Relaxed structures: P63/mmc Na3As(10-11) on Fm-3m RbI(100)

2 cells of Na3As(10-11) on 4 of RbI(100), with [1-210] along [011]; the film is strained by +4.2% and +3.2% in the plane and −2.1% along its normal. The learned potential PET-MAD placed the film on the substrate, for up to three pairs of terminations. DFT then relaxed up to 6 Å on each side of the interface, with the rest of the substrate held and the rest of the film rigid, and the same atoms of each slab alone.

The interface (24 As, 20 I, 72 Na and 20 Rb atoms), relaxed in r2SCAN+rVV10:
136
Lattice="5.1726 0 0 0 20.6904 0 0 0 51.84" pbc="T T F"
Rb 0.001 0.005 6.547
I 2.586 2.59 6.523
Rb 0.001 5.177 6.547
I 2.586 7.763 6.523
Rb 0.001 10.35 6.547
I 2.586 12.936 6.523
Rb 0.001 15.522 6.547
I 2.586 18.108 6.523
I 5.168 0.002 10.193
Rb 2.597 2.596 10.186
I 5.168 5.175 10.193
Rb 2.597 7.769 10.186
I 5.168 10.347 10.193
Rb 2.597 12.942 10.186
I 5.168 15.52 10.193
Rb 2.597 18.114 10.186
Rb 0 0 13.851
I 2.586 2.586 13.851
Rb 0 5.173 13.851
I 2.586 7.759 13.851
Rb 0 10.345 13.851
I 2.586 12.931 13.851
Rb 0 15.518 13.851
I 2.586 18.104 13.851
I 0.016 10.29 17.443
I 5.151 20.636 17.445
Rb 2.58 2.556 17.467
Rb 2.609 7.7 17.514
Rb 2.587 12.9 17.47
Rb 2.558 18.046 17.514
I 0.012 5.136 17.573
I 5.155 15.48 17.575
Rb 0.278 10.306 20.997
Rb 4.882 20.658 21.001
I 2.451 2.377 21.075
I 2.712 12.713 21.081
I 2.898 7.8 21.226
I 2.259 18.149 21.222
Rb 0.079 4.971 21.343
Rb 5.081 15.314 21.347
Na 1.051 7.537 23.752
Na 3.387 10.143 23.827
Na 4.096 17.878 23.752
Na 1.761 20.472 23.837
Na 3.637 3.059 24.075
Na 1.501 13.397 24.08
As 1.099 4.818 24.76
As 4.04 15.16 24.759
As 0.867 10.25 25.111
As 4.281 20.593 25.111
Na 3.716 5.665 25.812
Na 1.423 16.008 25.813
Na 1.024 2.201 25.977
Na 4.113 12.546 25.983
Na 1.127 7.58 26.718
Na 4.01 17.927 26.717
Na 3.792 9.556 27.086
Na 1.341 19.905 27.097
Na 3.847 1.264 27.767
Na 1.231 4.739 27.792
Na 1.293 11.606 27.77
Na 3.91 15.086 27.793
As 3.818 6.899 28.504
As 1.317 17.244 28.505
As 1.277 1.99 29.067
As 3.863 12.336 29.067
Na 3.862 4.09 29.739
Na 1.274 7.514 29.747
Na 1.276 14.435 29.739
Na 3.861 17.859 29.747
Na 3.863 9.585 30.372
Na 1.276 19.93 30.372
Na 3.861 1.25 31.012
Na 1.275 11.595 31.012
Na 1.276 3.313 31.639
Na 3.86 6.745 31.643
Na 3.862 13.659 31.639
Na 1.274 17.09 31.643
As 1.275 8.844 32.317
As 3.861 19.189 32.317
As 3.863 3.967 32.888
As 1.277 14.312 32.888
Na 1.276 6.067 33.56
Na 3.861 9.49 33.568
Na 3.862 16.412 33.56
Na 1.274 19.835 33.568
Na 3.863 1.216 34.193
Na 1.276 11.562 34.193
Na 1.275 3.227 34.833
Na 3.861 13.572 34.833
Na 3.862 5.29 35.46
Na 1.274 8.721 35.464
Na 1.276 15.635 35.46
Na 3.86 19.067 35.464
As 1.275 0.476 36.138
As 3.861 10.821 36.138
As 1.277 5.944 36.709
As 3.863 16.289 36.709
Na 3.861 1.122 37.389
Na 3.862 8.043 37.381
Na 1.274 11.467 37.389
Na 1.276 18.389 37.381
Na 1.276 3.193 38.014
Na 3.863 13.538 38.014
Na 3.861 5.204 38.654
Na 1.275 15.549 38.654
Na 1.274 0.353 39.285
Na 1.276 7.267 39.281
Na 3.86 10.698 39.285
Na 3.862 17.612 39.281
As 3.861 2.452 39.959
As 1.275 12.798 39.959
As 3.863 7.92 40.53
As 1.277 18.266 40.53
Na 1.28 10.05 41.179
Na 3.866 20.395 41.179
Na 1.272 3.143 41.26
Na 3.859 13.488 41.26
Na 3.862 5.269 41.976
Na 1.276 15.615 41.976
Na 1.276 7.241 42.323
Na 3.862 17.586 42.323
Na 3.857 2.249 42.979
Na 1.271 12.594 42.979
Na 3.865 9.14 43.15
Na 1.279 19.485 43.15
As 1.275 4.607 43.891
As 3.861 14.952 43.891
As 1.281 10.016 44.218
As 3.867 20.361 44.218
Na 1.278 1.1 45.106
Na 3.864 11.445 45.106
Na 3.857 4.466 45.214
Na 1.271 14.811 45.214
Na 1.274 7.392 45.36
Na 3.86 17.737 45.36

The strained slab of P63/mmc Na3As(10-11) alone (24 As and 72 Na atoms), relaxed in r2SCAN+rVV10:
96
Lattice="5.1726 0 0 0 20.6904 0 0 0 35.84" pbc="T T F"
Na 1.227 7.419 7.077
Na 3.913 17.761 7.073
Na 3.785 10.318 7.244
Na 1.334 20.668 7.241
Na 3.848 3.45 7.321
Na 1.288 13.8 7.315
As 1.268 4.806 8.25
As 3.866 15.151 8.247
As 1.207 10.167 8.557
As 3.915 20.513 8.556
Na 3.853 5.674 9.338
Na 1.283 16.02 9.335
Na 1.223 2.214 9.466
Na 3.92 12.556 9.462
Na 1.268 7.558 10.117
Na 3.861 17.903 10.117
Na 1.282 19.862 10.449
Na 3.845 9.517 10.454
Na 3.852 1.28 11.183
Na 1.284 11.625 11.184
Na 1.291 4.754 11.283
Na 3.853 15.098 11.281
As 3.852 6.897 11.954
As 1.277 17.243 11.952
As 1.276 1.998 12.474
As 3.862 12.343 12.474
Na 3.861 4.097 13.146
Na 1.275 14.443 13.146
Na 1.274 7.521 13.154
Na 3.86 17.866 13.154
Na 3.862 9.592 13.779
Na 1.276 19.938 13.779
Na 3.86 1.257 14.418
Na 1.274 11.603 14.418
Na 1.275 3.321 15.046
Na 3.862 13.666 15.046
Na 3.859 6.752 15.05
Na 1.273 17.097 15.05
As 1.274 8.851 15.724
As 3.861 19.197 15.724
As 3.862 3.974 16.294
As 1.276 14.32 16.294
Na 1.275 6.074 16.966
Na 3.86 9.498 16.975
Na 3.861 16.419 16.966
Na 1.274 19.843 16.975
Na 3.862 1.224 17.6
Na 1.276 11.569 17.6
Na 1.274 3.234 18.239
Na 3.86 13.579 18.239
Na 3.862 5.297 18.866
Na 1.273 8.729 18.871
Na 1.275 15.643 18.866
Na 3.859 19.074 18.871
As 1.274 0.483 19.545
As 3.861 10.828 19.545
As 1.276 5.951 20.116
As 3.862 16.296 20.116
Na 3.86 1.129 20.796
Na 3.861 8.051 20.788
Na 1.274 11.474 20.796
Na 1.275 18.396 20.788
Na 1.276 3.2 21.421
Na 3.862 13.546 21.421
Na 3.86 5.211 22.06
Na 1.274 15.556 22.06
Na 1.273 0.36 22.692
Na 1.275 7.274 22.687
Na 3.859 10.705 22.692
Na 3.862 17.619 22.687
As 3.861 2.46 23.366
As 1.274 12.805 23.366
As 3.862 7.928 23.936
As 1.276 18.273 23.936
Na 1.279 10.057 24.586
Na 3.866 20.403 24.586
Na 1.272 3.15 24.666
Na 3.858 13.495 24.666
Na 3.862 5.277 25.383
Na 1.275 15.622 25.383
Na 1.275 7.248 25.73
Na 3.862 17.593 25.73
Na 3.857 2.256 26.386
Na 1.27 12.602 26.386
Na 3.864 9.147 26.557
Na 1.278 19.492 26.557
As 1.274 4.614 27.298
As 3.86 14.96 27.298
As 1.28 10.023 27.624
As 3.866 20.369 27.624
Na 1.277 1.107 28.513
Na 3.863 11.453 28.513
Na 3.857 4.473 28.621
Na 1.27 14.819 28.621
Na 1.273 7.399 28.767
Na 3.86 17.744 28.767

The interface (24 As, 20 I, 72 Na and 20 Rb atoms), relaxed in r2SCAN+rVV10:
136
Lattice="5.1726 0 0 0 20.6904 0 0 0 53.76" pbc="T T F"
Rb 0.001 0.005 7.293
I 2.586 2.59 7.269
Rb 0.001 5.177 7.293
I 2.586 7.763 7.269
Rb 0.001 10.35 7.293
I 2.586 12.936 7.269
Rb 0.001 15.522 7.293
I 2.586 18.108 7.269
I 5.168 0.002 10.939
Rb 2.597 2.596 10.932
I 5.168 5.175 10.939
Rb 2.597 7.769 10.932
I 5.168 10.347 10.939
Rb 2.597 12.942 10.932
I 5.168 15.52 10.939
Rb 2.597 18.114 10.932
Rb 0 0 14.597
I 2.586 2.586 14.597
Rb 0 5.173 14.597
I 2.586 7.759 14.597
Rb 0 10.345 14.597
I 2.586 12.931 14.597
Rb 0 15.518 14.597
I 2.586 18.104 14.597
Rb 2.599 2.453 18.206
I 0.026 5.059 18.24
Rb 2.611 7.642 18.234
Rb 2.571 12.799 18.204
I 5.145 15.405 18.238
Rb 2.559 17.988 18.233
I 0.007 10.209 18.287
I 5.163 20.553 18.288
I 2.725 2.341 21.799
I 2.447 12.693 21.798
Rb 0.336 4.894 21.869
I 2.876 7.543 21.927
Rb 4.84 15.243 21.866
I 2.302 17.887 21.927
Rb 0.189 10.075 21.994
Rb 4.99 20.419 21.999
Na 3.214 5.686 24.387
Na 1.971 16.012 24.375
Na 4.037 2.388 24.719
Na 1.15 12.728 24.723
Na 3.248 9.455 24.817
Na 1.944 19.799 24.816
As 0.809 4.577 25.506
As 4.377 14.918 25.505
As 0.734 10.095 25.939
As 4.457 20.444 25.934
Na 1.22 1.933 26.773
Na 0.792 7.262 26.843
Na 3.968 12.277 26.777
Na 4.396 17.608 26.83
Na 3.56 4.827 27.104
Na 1.626 15.178 27.103
Na 3.741 9.272 27.998
Na 1.436 19.619 28.002
Na 3.938 1.01 28.567
Na 1.247 11.356 28.57
Na 1.097 4.667 28.748
Na 4.089 15.014 28.747
As 3.852 6.601 29.349
As 1.329 16.947 29.349
As 1.3 1.777 29.873
As 3.886 12.122 29.873
Na 3.885 3.877 30.545
Na 1.299 14.222 30.545
Na 1.297 7.3 30.553
Na 3.883 17.645 30.553
Na 3.886 9.372 31.179
Na 1.299 19.717 31.179
Na 3.884 1.037 31.818
Na 1.298 11.382 31.818
Na 1.299 3.1 32.445
Na 3.883 6.531 32.45
Na 3.885 13.445 32.445
Na 1.297 16.876 32.45
As 1.298 8.631 33.123
As 3.884 18.976 33.123
As 3.886 3.754 33.694
As 1.3 14.099 33.694
Na 1.299 5.854 34.366
Na 3.883 9.277 34.374
Na 3.885 16.199 34.366
Na 1.297 19.622 34.374
Na 3.886 1.003 35
Na 1.299 11.348 35
Na 1.298 3.014 35.639
Na 3.884 13.359 35.639
Na 3.885 5.077 36.266
Na 1.297 8.508 36.271
Na 1.299 15.422 36.266
Na 3.883 18.853 36.271
As 1.298 0.262 36.944
As 3.884 10.607 36.944
As 1.3 5.731 37.515
As 3.886 16.076 37.515
Na 3.883 0.908 38.195
Na 3.885 7.83 38.187
Na 1.297 11.254 38.195
Na 1.299 18.175 38.187
Na 1.299 2.98 38.821
Na 3.886 13.325 38.821
Na 3.884 4.99 39.46
Na 1.298 15.335 39.46
Na 1.297 0.139 40.092
Na 1.299 7.053 40.087
Na 3.883 10.485 40.092
Na 3.885 17.399 40.087
As 3.884 2.239 40.765
As 1.298 12.584 40.765
As 3.886 7.707 41.336
As 1.3 18.052 41.336
Na 1.297 9.695 41.891
Na 3.883 20.04 41.891
Na 1.299 2.982 41.962
Na 3.885 13.327 41.962
Na 3.883 5.096 42.72
Na 1.296 15.441 42.72
Na 3.88 9.414 43.629
Na 1.294 19.759 43.629
Na 3.897 2.109 43.759
Na 1.311 12.454 43.759
Na 1.289 7.086 43.85
Na 3.876 17.431 43.85
As 1.294 4.209 44.568
As 3.881 14.554 44.568
As 1.285 9.859 45.231
As 3.871 20.204 45.231
Na 1.322 1.598 45.817
Na 3.909 11.943 45.817
Na 3.881 4.536 45.907
Na 1.295 14.882 45.907
Na 3.856 8.842 46.532
Na 1.27 19.187 46.532

The strained slab of P63/mmc Na3As(10-11) alone (24 As and 72 Na atoms), relaxed in r2SCAN+rVV10:
96
Lattice="5.1726 0 0 0 20.6904 0 0 0 35.84" pbc="T T F"
Na 3.876 5.439 6.71
Na 1.289 15.783 6.707
Na 3.864 9.775 7.343
Na 1.286 20.128 7.34
Na 3.887 2.349 7.439
Na 1.304 12.693 7.435
As 1.29 4.438 8.007
As 3.875 14.78 8.003
As 1.281 10.09 8.697
As 3.872 20.435 8.694
Na 1.295 7.214 9.364
Na 3.88 17.558 9.361
Na 1.303 1.857 9.5
Na 3.895 12.203 9.498
Na 3.881 4.87 9.62
Na 1.296 15.216 9.617
Na 3.887 9.175 10.527
Na 1.3 19.517 10.522
Na 3.885 1.002 11.286
Na 1.301 11.354 11.285
Na 1.298 4.654 11.37
Na 3.884 15.002 11.371
As 3.881 6.558 11.936
As 1.297 16.902 11.936
As 1.299 1.78 12.475
As 3.885 12.126 12.475
Na 3.885 3.88 13.147
Na 1.298 14.225 13.147
Na 1.297 7.304 13.155
Na 3.883 17.649 13.155
Na 3.885 9.375 13.78
Na 1.299 19.72 13.78
Na 3.883 1.04 14.42
Na 1.297 11.385 14.42
Na 1.298 3.103 15.047
Na 3.885 13.449 15.047
Na 3.882 6.535 15.051
Na 1.296 16.88 15.051
As 1.297 8.634 15.725
As 3.884 18.98 15.725
As 3.885 3.757 16.296
As 1.299 14.102 16.296
Na 1.298 5.857 16.968
Na 3.883 9.28 16.976
Na 3.885 16.202 16.968
Na 1.297 19.625 16.976
Na 3.885 1.007 17.601
Na 1.299 11.352 17.601
Na 1.297 3.017 18.241
Na 3.883 13.362 18.241
Na 3.885 5.08 18.868
Na 1.296 8.511 18.872
Na 1.298 15.425 18.868
Na 3.882 18.857 18.872
As 1.297 0.266 19.546
As 3.884 10.611 19.546
As 1.299 5.734 20.117
As 3.885 16.079 20.117
Na 3.883 0.912 20.797
Na 3.885 7.834 20.789
Na 1.297 11.257 20.797
Na 1.298 18.179 20.789
Na 1.299 2.983 21.422
Na 3.885 13.329 21.422
Na 3.883 4.994 22.062
Na 1.297 15.339 22.062
Na 1.296 0.143 22.693
Na 1.298 7.057 22.689
Na 3.882 10.488 22.693
Na 3.885 17.402 22.689
As 3.884 2.242 23.367
As 1.297 12.588 23.367
As 3.885 7.711 23.938
As 1.299 18.056 23.938
Na 1.296 9.698 24.493
Na 3.882 20.044 24.493
Na 1.299 2.986 24.564
Na 3.885 13.331 24.564
Na 3.882 5.1 25.322
Na 1.296 15.445 25.322
Na 3.88 9.418 26.23
Na 1.293 19.763 26.23
Na 3.897 2.112 26.361
Na 1.31 12.457 26.361
Na 1.289 7.09 26.452
Na 3.875 17.435 26.452
As 1.294 4.212 27.169
As 3.88 14.557 27.169
As 1.284 9.862 27.832
As 3.87 20.207 27.832
Na 1.322 1.601 28.419
Na 3.908 11.947 28.419
Na 3.88 4.54 28.508
Na 1.294 14.885 28.508
Na 3.855 8.845 29.134
Na 1.269 19.191 29.134
